Relaxed structures from a DFT study of interstitial H in amorphous InGaZnO4 (cooled at 3 K/ps)

They can include metastable forms and reference structures, such as a clean host or a free molecule. Learned potentials proposed many of the starting structures, and made any amorphous part.

A periodic cell (Ga24HIn24O96Zn24, charge +1), relaxed in HSE06:
169
Lattice="12.9457 0 0 0 12.9457 0 0 0 12.9457" pbc="T T T"
Zn 3.469 4.881 0.006
O 8.329 12.846 0.046
In 11.143 8.364 0.129
O 5.524 1.183 0.243
O 2.26 6.297 0.152
Zn 3.366 7.891 0.193
Zn 1.024 2.441 0.265
O 5.236 7.839 0.333
O 12.432 6.641 0.539
Ga 4.67 12.464 0.683
O 5.15 4.334 0.811
O 9.493 7.377 0.766
Ga 9.792 0.561 0.925
In 2.335 10.451 0.877
Ga 12.017 4.832 0.965
Zn 12.379 11.445 0.986
Zn 7.163 2.06 1.326
In 6.354 5.879 1.435
O 12.288 9.507 1.378
O 7.651 9.973 1.383
In 4.247 2.457 1.551
Ga 9.448 3.737 1.591
Zn 5.803 9.323 1.605
O 4.372 10.772 1.595
O 10.908 12.381 1.804
Ga 8.618 8.502 1.88
In 1.147 6.813 2.022
O 2.4 8.581 2.017
O 1.176 11.669 2.037
O 3.778 0.47 2.084
O 0.866 1.943 2.092
O 7.88 4.502 2.091
O 9.117 1.905 2.152
O 0.556 4.858 2.195
O 7.079 7.607 2.322
O 10.959 4.291 2.406
Zn 1.933 0.472 2.603
O 6.012 2.26 2.83
Ga 1.215 3.424 3.084
O 3.096 3.478 3.093
O 9.932 9.047 3.149
Ga 11.857 9.153 3.1
O 2.936 6.291 3.236
O 5.666 5.622 3.539
O 12.769 7.624 3.499
Ga 3.246 8.072 3.601
O 4.895 8.847 3.567
Zn 4.523 10.845 3.619
Zn 11.057 12.118 3.653
Ga 3.96 4.914 3.867
Ga 5.819 0.906 4.013
Zn 1.084 11.28 4
In 7.616 4.629 4.113
O 12.231 10.62 4.129
O 5.931 12.035 4.087
Zn 9.266 1.687 4.238
Zn 11.385 4.345 4.29
In 6.485 7.612 4.335
O 8.394 6.534 4.492
O 1.332 0.244 4.596
O 0.127 3.346 4.601
Ga 9.238 9.66 4.738
O 2.918 10.947 4.793
O 9.464 3.558 4.856
O 9.457 11.495 4.92
O 11.042 0.695 4.988
O 7.517 1.052 5.01
O 7.448 9.443 5.005
O 4.347 1.314 5.055
O 2.224 8.106 5.101
O 11.371 5.974 5.427
In 0.317 7.17 5.447
Zn 7.391 11.877 5.35
In 0.118 1.59 5.609
O 3.982 4.444 5.66
Ga 9.69 6.696 5.741
O 6.795 4.11 5.853
In 3.035 12.827 5.916
O 9.931 8.529 6.024
Ga 3.891 2.701 6.213
O 6.014 7.346 6.325
Ga 10.383 12.406 6.294
Zn 6.86 2.247 6.413
In 2.14 9.646 6.428
O 2.288 1.911 6.741
Ga 9.373 3.831 6.724
In 5.526 5.401 6.876
O 0.831 5.789 6.91
O 0.232 8.762 6.859
O 9.08 5.61 7.131
In 7.09 9.097 7.069
O 11.435 11.161 7.138
O 11.132 3.6 7.246
O 7.621 11.321 7.181
O 1.754 11.54 7.201
Zn 11.93 5.349 7.385
O 5.232 2.437 7.493
In 11.23 9.066 7.541
O 9.935 0.532 7.684
O 12.822 1.112 7.668
O 8.29 2.686 7.653
O 4.317 12.691 7.674
O 3.045 8.482 7.912
In 2.098 6.616 8.222
O 11.301 7.034 8.225
O 5.598 9.85 8.223
Zn 6.046 11.743 8.207
Zn 11.115 2.012 8.322
O 3.875 5.598 8.257
In 12.899 12.002 8.346
O 8.089 8.161 8.603
In 1.623 1.802 8.75
H 0.427 9.4 8.651
Zn 3.019 11.748 8.747
O 6.463 5.353 8.826
Ga 4.984 1.379 9.011
In 8.39 6.085 9.042
Ga 4.4 8.863 9.083
In 9.317 12.491 9.342
Ga 7.734 2.84 9.364
O 10.447 9.472 9.431
O 0.431 10.064 9.369
Ga 4.901 5.723 9.746
O 1.523 12.681 9.65
O 3.397 1.7 9.788
O 1.344 3.508 9.888
O 5.766 12.808 9.871
Ga 11.249 7.074 10.029
Ga 8.68 9.193 10.016
O 3.56 10.306 9.987
O 11.393 12.361 9.988
O 8.723 4.204 10.085
O 1.884 7.325 10.121
O 6.14 2.475 10.176
O 11.398 2.602 10.19
O 8.583 1.308 10.257
O 5.059 7.547 10.279
O 8.292 11.049 10.276
O 12.361 5.626 10.45
Zn 1.905 9.27 10.484
O 9.517 6.925 10.628
Ga 12.69 3.834 10.714
In 11.671 10.419 10.893
Zn 3.075 3.147 10.96
Zn 4.701 11.465 11.015
O 4.434 4.658 11.132
O 12.154 8.231 11.218
Zn 11.85 0.867 11.27
In 9.619 2.922 11.512
O 7.54 8.89 11.477
Ga 1.535 12.574 11.536
In 6.878 0.788 11.589
In 0.74 6.726 11.712
Ga 6.263 7.652 11.745
O 0.716 1.203 11.791
Zn 6.188 3.96 11.931
O 0.219 11.357 12.114
O 6.997 5.981 12.24
Zn 8.988 6.068 12.325
O 2.093 9.063 12.346
O 10.17 10.107 12.311
O 5.967 11.646 12.392
O 3.124 12.053 12.364
O 7.675 2.791 12.538
O 12.864 3.91 12.548
In 8.069 10.811 12.482
O 10.687 1.539 12.643
O 2.892 3.008 12.906
O 10.05 4.489 12.921

A periodic cell (Ga24HIn24O96Zn24, charge -1), relaxed in r2SCAN:
169
Lattice="12.9457 0 0 0 12.9457 0 0 0 12.9457" pbc="T T T"
O 5.419 1.135 0.109
Zn 3.447 4.854 0.052
O 2.298 6.318 0.081
Zn 3.379 7.946 0.057
In 11.155 8.405 0.111
O 8.202 0.001 0.252
Zn 0.991 2.39 0.273
O 5.23 7.848 0.361
O 12.454 6.656 0.505
Ga 4.566 12.405 0.528
O 9.502 7.419 0.771
In 2.241 10.422 0.826
O 5.134 4.32 0.855
Zn 12.315 11.422 0.935
Ga 9.814 0.577 0.973
Ga 12.028 4.855 0.963
Zn 7.213 1.703 1.235
O 12.322 9.494 1.4
O 7.654 9.995 1.412
In 4.284 2.394 1.541
In 6.352 5.88 1.476
O 4.366 10.747 1.534
Ga 9.433 3.741 1.607
Zn 5.808 9.337 1.607
O 10.895 12.356 1.825
Ga 8.653 8.538 1.927
In 1.184 6.828 1.952
O 2.439 8.59 1.966
O 1.111 11.656 2.036
O 3.791 0.407 2.073
O 0.86 1.918 2.107
O 9.175 1.926 2.2
O 7.936 4.6 2.15
O 0.596 4.862 2.175
O 10.966 4.322 2.409
O 7.129 7.614 2.358
Zn 1.944 0.429 2.556
O 6.092 2.109 2.727
Ga 1.246 3.417 3.065
O 3.132 3.449 3.087
O 3.016 6.284 3.112
Ga 11.859 9.131 3.12
O 9.94 9.06 3.222
O 12.794 7.593 3.451
Ga 3.326 8.065 3.532
O 4.962 8.88 3.537
O 5.705 5.644 3.568
Zn 4.543 10.893 3.554
Zn 11.074 12.082 3.664
Ga 3.998 4.913 3.829
Ga 5.89 0.851 4.013
Zn 1.08 11.264 3.987
O 6.001 11.979 4.148
In 7.71 4.716 4.177
O 12.241 10.594 4.156
Zn 9.308 1.7 4.254
Zn 11.406 4.358 4.284
In 6.558 7.673 4.374
O 1.329 0.236 4.575
O 0.158 3.375 4.587
O 8.471 6.622 4.614
O 2.928 10.946 4.723
O 11.078 0.717 4.926
O 9.509 3.575 4.902
Ga 9.349 9.622 4.914
O 7.563 1.058 5.017
O 4.385 1.279 5.024
O 9.474 11.492 4.952
O 2.339 8.05 5.053
O 7.556 9.437 5.214
In 0.386 7.104 5.375
Zn 7.46 11.828 5.441
O 11.422 5.94 5.452
In 0.132 1.606 5.599
O 3.932 4.434 5.624
O 6.751 4.112 5.826
Ga 9.8 6.768 5.866
In 3.018 12.808 5.895
O 10.251 8.55 6.091
Ga 3.897 2.679 6.153
O 5.873 7.287 6.293
Ga 10.441 12.446 6.273
Zn 6.893 2.261 6.388
In 2.245 9.631 6.389
H 5.459 10.378 6.577
O 2.297 1.907 6.707
Ga 9.46 3.84 6.777
O 0.432 8.628 6.805
In 5.445 5.34 6.894
O 0.92 5.719 6.852
O 11.499 11.187 7.054
O 9.13 5.62 7.186
In 6.621 9.059 7.171
O 1.803 11.512 7.208
O 11.215 3.601 7.285
Zn 12.033 5.344 7.404
O 7.768 11.687 7.393
O 5.238 2.468 7.454
O 9.97 0.657 7.579
O 12.846 1.121 7.664
O 8.278 2.75 7.655
In 11.57 9.123 7.731
O 4.266 12.726 7.687
O 3.346 8.492 7.792
Zn 5.924 11.706 7.944
In 2.104 6.766 8.11
O 11.405 7.025 8.248
O 3.799 5.563 8.285
Zn 11.156 1.993 8.37
In 12.891 11.995 8.37
O 7.889 8.155 8.55
In 1.631 1.813 8.743
O 6.404 5.339 8.84
Zn 3.007 11.76 8.811
Ga 4.995 1.386 8.967
In 8.327 6.105 9.056
O 5.772 9.929 9.078
In 9.037 12.521 9.068
Ga 4.251 8.875 9.329
O 0.065 10.104 9.32
Ga 7.689 2.885 9.36
O 10.251 9.478 9.384
O 1.506 12.713 9.662
O 5.914 12.853 9.71
O 3.416 1.698 9.776
Ga 4.832 5.687 9.774
O 1.361 3.497 9.928
Ga 8.469 9.3 9.892
O 11.219 12.457 9.891
Ga 11.227 7.023 10.046
O 1.914 7.511 10.001
O 8.675 4.228 10.112
O 3.374 10.347 10.09
O 8.543 1.333 10.217
O 6.091 2.524 10.165
O 11.379 2.655 10.205
O 4.966 7.48 10.406
Zn 1.549 9.462 10.394
O 8.26 11.135 10.367
O 12.432 5.65 10.486
O 9.504 6.854 10.631
Zn 5.312 11.12 10.604
Ga 12.708 3.846 10.752
In 11.48 10.514 10.799
Zn 3.079 3.104 10.996
Zn 11.77 0.84 11.206
O 4.423 4.618 11.18
O 12.081 8.259 11.185
In 6.833 0.792 11.499
In 9.59 2.924 11.511
O 7.54 8.887 11.482
Ga 1.464 12.574 11.545
In 0.8 6.894 11.652
O 0.631 1.212 11.768
Ga 6.274 7.636 11.775
Zn 6.176 3.941 11.984
O 0.127 11.36 12.079
O 7.001 5.969 12.284
O 1.927 8.981 12.271
O 5.968 11.617 12.282
Zn 8.989 6.077 12.355
O 10.2 10.246 12.444
In 8.097 10.858 12.527
O 2.941 12.048 12.497
O 10.652 1.509 12.626
O 7.649 2.768 12.565
O 12.824 3.855 12.587
O 2.864 2.979 12.935
O 10.033 4.491 12.93

A periodic cell (Ga24HIn24O96Zn24, charge -1), relaxed in HSE06:
169
Lattice="12.9457 0 0 0 12.9457 0 0 0 12.9457" pbc="T T T"
Zn 3.458 4.858 0.036
O 5.411 1.127 0.087
O 2.29 6.313 0.086
Zn 3.366 7.939 0.07
In 11.154 8.414 0.106
O 8.197 12.937 0.25
Zn 1.002 2.399 0.265
O 5.224 7.876 0.345
O 12.463 6.66 0.521
Ga 4.554 12.408 0.519
O 9.511 7.43 0.762
In 2.263 10.421 0.837
O 5.14 4.329 0.855
Zn 12.319 11.416 0.945
Ga 9.807 0.573 0.966
Ga 12.048 4.862 0.978
Zn 7.209 1.674 1.219
O 12.29 9.493 1.407
O 7.656 9.977 1.39
In 4.285 2.396 1.524
In 6.376 5.86 1.49
O 4.358 10.76 1.548
Ga 9.438 3.741 1.613
Zn 5.801 9.348 1.591
O 10.894 12.367 1.822
Ga 8.653 8.532 1.923
O 3.771 0.425 2.034
In 1.19 6.826 1.966
O 2.441 8.581 1.972
O 1.122 11.638 2.036
O 0.876 1.929 2.103
O 9.18 1.928 2.19
O 7.944 4.588 2.177
O 0.6 4.868 2.197
O 10.97 4.33 2.404
O 7.14 7.596 2.359
Zn 1.935 0.425 2.552
O 6.077 2.074 2.701
Ga 1.259 3.417 3.068
O 3.142 3.461 3.072
O 3.01 6.288 3.142
Ga 11.85 9.126 3.125
O 9.931 9.052 3.23
O 12.808 7.605 3.46
Ga 3.325 8.067 3.541
O 4.965 8.872 3.532
O 5.709 5.641 3.566
Zn 4.551 10.881 3.578
Zn 11.056 12.074 3.661
Ga 4.004 4.914 3.831
Ga 5.885 0.85 4.013
Zn 1.08 11.262 3.991
O 12.236 10.596 4.142
Zn 9.307 1.714 4.248
In 7.724 4.734 4.194
O 6.005 11.982 4.156
Zn 11.425 4.367 4.281
In 6.561 7.675 4.364
O 1.336 0.231 4.581
O 0.163 3.347 4.584
O 8.473 6.625 4.629
O 2.93 10.948 4.746
O 11.077 0.707 4.93
O 9.515 3.584 4.908
Ga 9.344 9.617 4.92
O 7.558 1.075 5.002
O 4.375 1.267 5.016
O 9.474 11.485 4.968
O 2.339 8.078 5.057
O 7.559 9.413 5.223
O 11.436 5.955 5.447
In 0.394 7.143 5.384
Zn 7.467 11.853 5.45
In 0.134 1.585 5.589
O 3.949 4.416 5.62
O 6.757 4.13 5.827
Ga 9.812 6.773 5.866
In 3.019 12.803 5.905
O 10.248 8.553 6.098
Ga 3.904 2.665 6.15
O 5.865 7.278 6.272
Ga 10.445 12.446 6.28
Zn 6.91 2.278 6.387
In 2.241 9.635 6.406
H 5.468 10.334 6.574
O 2.306 1.898 6.71
Ga 9.478 3.851 6.781
O 0.403 8.686 6.765
In 5.445 5.344 6.883
O 0.932 5.77 6.857
O 11.497 11.195 7.071
O 9.155 5.628 7.192
In 6.616 9.03 7.164
O 1.798 11.514 7.213
O 11.224 3.617 7.296
O 5.246 2.438 7.437
Zn 12.045 5.362 7.395
O 7.767 11.742 7.4
O 9.984 0.654 7.589
O 12.855 1.117 7.649
O 8.294 2.764 7.652
In 11.566 9.13 7.734
O 4.272 12.705 7.682
O 3.324 8.49 7.81
Zn 5.938 11.696 7.979
In 2.125 6.75 8.139
O 3.814 5.564 8.285
O 11.437 7.04 8.257
Zn 11.172 2.001 8.366
In 12.89 11.992 8.377
O 7.887 8.156 8.544
In 1.627 1.812 8.732
O 6.409 5.367 8.82
Zn 2.995 11.77 8.813
Ga 4.991 1.379 8.957
In 8.331 6.101 9.048
O 5.773 9.926 9.08
In 9.047 12.528 9.071
Ga 4.259 8.88 9.326
O 0.058 10.11 9.33
Ga 7.696 2.868 9.353
O 10.255 9.463 9.388
O 3.41 1.709 9.744
O 1.495 12.723 9.665
O 5.878 12.85 9.737
Ga 4.85 5.693 9.768
O 1.339 3.476 9.924
Ga 8.47 9.302 9.882
O 11.218 12.453 9.89
Ga 11.236 7.022 10.047
O 1.895 7.493 10.016
O 6.092 2.513 10.135
O 8.655 4.219 10.114
O 3.373 10.341 10.082
O 8.528 1.321 10.213
O 11.368 2.662 10.212
O 4.971 7.481 10.4
Zn 1.546 9.45 10.401
O 8.275 11.134 10.356
O 12.434 5.649 10.507
O 9.512 6.826 10.611
Zn 5.279 11.121 10.62
Ga 12.698 3.845 10.761
In 11.469 10.518 10.793
Zn 3.082 3.105 10.975
Zn 11.766 0.845 11.209
O 4.433 4.621 11.163
O 12.078 8.249 11.197
In 6.819 0.795 11.489
In 9.572 2.924 11.512
O 7.542 8.883 11.466
Ga 1.447 12.565 11.549
In 0.79 6.893 11.669
O 0.624 1.201 11.785
Ga 6.272 7.644 11.779
Zn 6.179 3.949 11.988
O 0.096 11.373 12.073
O 6.998 5.983 12.303
Zn 8.992 6.082 12.348
O 1.925 8.995 12.286
O 5.962 11.601 12.293
O 10.19 10.236 12.424
O 7.632 2.749 12.546
In 8.092 10.853 12.514
O 2.93 12.033 12.489
O 10.62 1.502 12.61
O 12.812 3.855 12.596
O 2.875 2.988 12.917
O 10.002 4.477 12.93

A periodic cell (Ga24HIn24O96Zn24, charge -1), relaxed in r2SCAN:
169
Lattice="12.9457 0 0 0 12.9457 0 0 0 12.9457" pbc="T T T"
O 2.867 3.012 0.003
O 10.055 4.501 0.003
Zn 3.474 4.883 0.056
O 2.309 6.326 0.088
Zn 3.4 7.952 0.066
In 11.184 8.398 0.139
O 5.466 1.142 0.205
O 8.223 12.92 0.216
Zn 1.009 2.41 0.306
O 5.249 7.864 0.365
O 12.47 6.65 0.522
Ga 4.617 12.412 0.664
O 5.145 4.324 0.846
O 9.529 7.409 0.779
In 2.197 10.419 0.793
Zn 12.281 11.412 0.924
Ga 9.793 0.565 0.977
Ga 12.038 4.852 0.978
Zn 7.198 1.829 1.29
O 12.405 9.484 1.395
O 7.666 9.974 1.431
In 6.385 5.853 1.466
O 4.284 10.722 1.537
In 4.272 2.422 1.556
Ga 9.461 3.724 1.617
Zn 5.804 9.361 1.609
O 10.881 12.349 1.839
Ga 8.669 8.52 1.934
In 1.207 6.822 1.962
O 2.441 8.586 1.962
O 1.115 11.666 2.028
O 3.736 0.442 2.066
O 0.827 1.933 2.135
O 9.15 1.909 2.209
O 7.951 4.562 2.15
O 0.606 4.865 2.191
O 7.157 7.572 2.336
O 10.988 4.291 2.426
Zn 1.905 0.445 2.583
O 6.062 2.228 2.781
Ga 1.239 3.424 3.094
O 3.122 3.445 3.113
O 3.049 6.283 3.111
Ga 11.914 9.133 3.108
O 10.002 9.058 3.187
O 12.818 7.589 3.46
Ga 3.346 8.07 3.523
O 4.986 8.882 3.531
Zn 4.497 10.906 3.537
O 5.727 5.605 3.566
O 6.041 12.034 3.647
Zn 11.102 12.096 3.674
Ga 4.009 4.904 3.839
Ga 5.925 0.877 3.991
Zn 1.1 11.268 3.988
In 7.705 4.641 4.177
O 12.25 10.6 4.16
Zn 9.272 1.658 4.276
Zn 11.396 4.327 4.31
In 6.568 7.596 4.336
O 1.351 0.225 4.596
O 0.157 3.365 4.616
O 8.486 6.545 4.607
O 2.945 10.95 4.738
O 11.063 0.683 4.935
O 9.519 3.532 4.917
Ga 9.433 9.58 4.89
O 7.537 1.046 5.02
O 2.355 8.051 5.046
Zn 7.24 11.434 5.042
O 4.433 1.238 5.05
O 7.638 9.311 5.065
O 9.376 11.45 5.051
In 0.396 7.096 5.382
O 11.439 5.921 5.455
In 0.158 1.594 5.615
O 3.969 4.417 5.629
O 6.797 4.095 5.874
Ga 9.806 6.732 5.858
In 3.065 12.801 5.934
O 10.296 8.51 6.084
Ga 3.931 2.663 6.162
O 5.853 7.291 6.265
Ga 10.424 12.429 6.288
Zn 6.893 2.218 6.423
In 2.265 9.623 6.389
O 6.08 10.928 6.467
O 2.31 1.917 6.696
Ga 9.453 3.818 6.791
O 0.455 8.62 6.816
In 5.471 5.329 6.904
O 0.941 5.717 6.854
In 6.646 9.033 7.119
O 11.504 11.173 7.063
O 9.149 5.6 7.197
O 1.81 11.505 7.201
O 11.221 3.603 7.289
Zn 12.048 5.342 7.408
O 5.245 2.487 7.491
O 10.039 0.631 7.626
O 12.872 1.117 7.675
O 8.3 2.704 7.682
In 11.588 9.109 7.744
O 3.371 8.52 7.812
O 4.25 12.819 7.776
H 7.756 12.246 8.045
In 2.132 6.779 8.099
Zn 6.049 11.775 8.2
O 3.821 5.577 8.282
O 11.432 7.02 8.261
Zn 11.193 2.012 8.374
In 12.902 11.992 8.372
O 7.983 8.156 8.501
In 1.65 1.831 8.737
O 6.42 5.366 8.849
Zn 3.005 11.771 8.782
Ga 4.95 1.384 9.002
O 5.886 9.881 8.959
In 8.352 6.111 9.061
Ga 4.382 8.924 9.294
O 0.087 10.105 9.324
In 9.19 12.589 9.259
Ga 7.696 2.876 9.378
O 10.28 9.481 9.402
O 1.514 12.718 9.663
O 3.39 1.758 9.82
Ga 4.844 5.72 9.775
O 1.338 3.517 9.922
Ga 8.474 9.302 9.886
O 5.704 12.823 9.929
O 1.88 7.47 9.996
O 3.384 10.33 10.044
O 11.285 12.46 9.975
O 8.679 4.228 10.119
Ga 11.237 7.033 10.056
O 6.104 2.497 10.177
O 11.386 2.64 10.227
O 8.557 1.364 10.303
O 4.984 7.506 10.412
Zn 1.573 9.408 10.357
O 8.345 11.119 10.44
O 12.408 5.647 10.521
O 9.521 6.849 10.642
Ga 12.697 3.853 10.765
In 11.527 10.483 10.832
Zn 3.042 3.172 11.007
Zn 4.723 11.404 10.978
O 4.432 4.644 11.174
O 12.101 8.259 11.203
Zn 11.811 0.876 11.275
In 9.595 2.94 11.537
O 7.593 8.852 11.491
Ga 1.508 12.578 11.54
In 6.837 0.77 11.566
In 0.803 6.871 11.663
O 0.675 1.201 11.821
Ga 6.291 7.644 11.783
Zn 6.183 3.947 11.96
O 0.221 11.332 12.118
O 1.972 8.982 12.242
O 7.012 5.965 12.279
Zn 9.001 6.082 12.36
O 5.951 11.579 12.402
O 3.085 12.028 12.361
O 10.278 10.267 12.51
In 8.097 10.828 12.54
O 7.654 2.795 12.587
O 12.835 3.854 12.598
O 10.665 1.534 12.674

A periodic cell (Ga24HIn24O96Zn24, charge -1), relaxed in HSE06:
169
Lattice="12.9457 0 0 0 12.9457 0 0 0 12.9457" pbc="T T T"
O 10.026 4.487 0.005
Zn 3.481 4.883 0.038
O 2.302 6.322 0.09
Zn 3.388 7.946 0.082
In 11.187 8.407 0.135
O 5.448 1.136 0.171
O 8.207 12.922 0.22
Zn 1.02 2.42 0.293
O 5.242 7.894 0.354
O 12.477 6.651 0.535
Ga 4.603 12.417 0.651
O 9.54 7.421 0.77
In 2.213 10.418 0.805
O 5.145 4.341 0.856
Zn 12.289 11.41 0.936
Ga 9.788 0.563 0.969
Ga 12.051 4.856 0.99
Zn 7.199 1.775 1.269
O 12.381 9.483 1.399
O 7.669 9.961 1.412
In 4.275 2.423 1.541
In 6.407 5.835 1.488
O 4.273 10.736 1.545
Ga 9.461 3.725 1.624
Zn 5.797 9.375 1.595
O 10.878 12.357 1.833
Ga 8.669 8.515 1.928
O 3.72 0.457 2.031
In 1.21 6.817 1.972
O 2.439 8.577 1.967
O 1.126 11.652 2.028
O 0.848 1.944 2.124
O 9.159 1.912 2.199
O 7.959 4.556 2.185
O 0.608 4.868 2.207
O 7.168 7.557 2.34
O 10.988 4.303 2.421
Zn 1.899 0.442 2.577
O 6.05 2.183 2.744
Ga 1.251 3.423 3.094
O 3.131 3.458 3.099
O 3.04 6.288 3.14
Ga 11.911 9.127 3.11
O 10 9.045 3.189
O 12.833 7.596 3.467
Ga 3.341 8.073 3.532
O 4.982 8.878 3.523
Zn 4.487 10.903 3.545
O 5.729 5.613 3.574
O 6.031 12.033 3.671
Zn 11.062 12.078 3.672
Ga 4.014 4.907 3.841
Ga 5.921 0.878 3.996
Zn 1.092 11.273 3.994
O 12.242 10.601 4.144
In 7.725 4.671 4.202
Zn 9.27 1.678 4.268
Zn 11.416 4.34 4.305
In 6.566 7.608 4.329
O 1.351 0.226 4.599
O 0.161 3.341 4.609
O 8.486 6.56 4.631
O 2.942 10.958 4.76
O 11.061 0.674 4.94
O 9.527 3.547 4.923
Ga 9.434 9.573 4.886
O 7.532 1.082 5.002
O 4.42 1.232 5.043
O 7.642 9.306 5.046
Zn 7.242 11.407 5.032
O 9.391 11.443 5.049
O 2.355 8.078 5.052
In 0.405 7.132 5.39
O 11.453 5.939 5.452
In 0.148 1.576 5.602
O 3.984 4.408 5.627
O 6.798 4.123 5.877
Ga 9.819 6.738 5.866
In 3.056 12.806 5.94
O 10.279 8.517 6.099
Ga 3.937 2.655 6.16
O 5.859 7.302 6.256
Ga 10.423 12.434 6.296
Zn 6.91 2.243 6.42
In 2.251 9.629 6.404
O 6.154 10.908 6.5
O 2.317 1.914 6.698
Ga 9.477 3.827 6.795
O 0.415 8.685 6.762
In 5.471 5.349 6.893
O 0.953 5.768 6.86
In 6.671 9.015 7.129
O 11.491 11.183 7.087
O 9.179 5.606 7.207
O 1.802 11.509 7.202
O 11.236 3.615 7.298
Zn 12.061 5.358 7.4
O 5.252 2.456 7.471
O 10.041 0.627 7.637
O 12.878 1.113 7.659
O 8.317 2.72 7.678
In 11.582 9.119 7.745
O 3.334 8.515 7.829
O 4.251 12.796 7.767
In 2.15 6.76 8.131
H 7.776 12.268 8.056
Zn 6.049 11.746 8.224
O 3.838 5.58 8.283
O 11.467 7.036 8.268
Zn 11.202 2.015 8.37
In 12.897 11.991 8.378
O 7.999 8.152 8.506
In 1.644 1.832 8.723
O 6.426 5.396 8.828
Zn 2.989 11.776 8.783
O 5.874 9.845 8.946
Ga 4.948 1.363 8.981
In 8.359 6.102 9.056
Ga 4.369 8.914 9.294
O 0.083 10.114 9.334
In 9.188 12.592 9.267
Ga 7.704 2.856 9.371
O 10.299 9.451 9.419
O 1.501 12.729 9.663
O 3.388 1.762 9.778
Ga 4.865 5.719 9.772
O 1.323 3.492 9.923
Ga 8.494 9.287 9.896
O 5.686 12.81 9.936
O 1.869 7.458 10.012
O 3.383 10.326 10.036
O 11.276 12.456 9.973
O 6.106 2.467 10.14
O 8.652 4.218 10.126
Ga 11.248 7.039 10.056
O 11.375 2.651 10.23
O 8.55 1.355 10.308
O 4.982 7.499 10.414
Zn 1.569 9.401 10.368
O 8.364 11.105 10.438
O 12.416 5.648 10.532
O 9.533 6.82 10.624
Ga 12.69 3.853 10.771
In 11.52 10.489 10.831
Zn 3.057 3.157 10.988
Zn 4.708 11.4 10.992
O 4.45 4.636 11.162
O 12.106 8.25 11.217
Zn 11.804 0.884 11.27
In 6.818 0.782 11.548
In 9.577 2.939 11.54
O 7.594 8.843 11.483
Ga 1.489 12.569 11.54
In 0.796 6.868 11.677
O 0.665 1.188 11.836
Ga 6.285 7.65 11.79
Zn 6.192 3.965 11.981
O 0.194 11.34 12.111
O 7.009 5.978 12.305
O 1.975 8.999 12.257
Zn 9.005 6.089 12.357
O 5.94 11.563 12.414
O 3.068 12.019 12.357
O 10.267 10.254 12.49
In 8.089 10.828 12.531
O 7.637 2.781 12.575
O 12.822 3.856 12.604
O 10.635 1.525 12.654
O 2.879 3.017 12.932
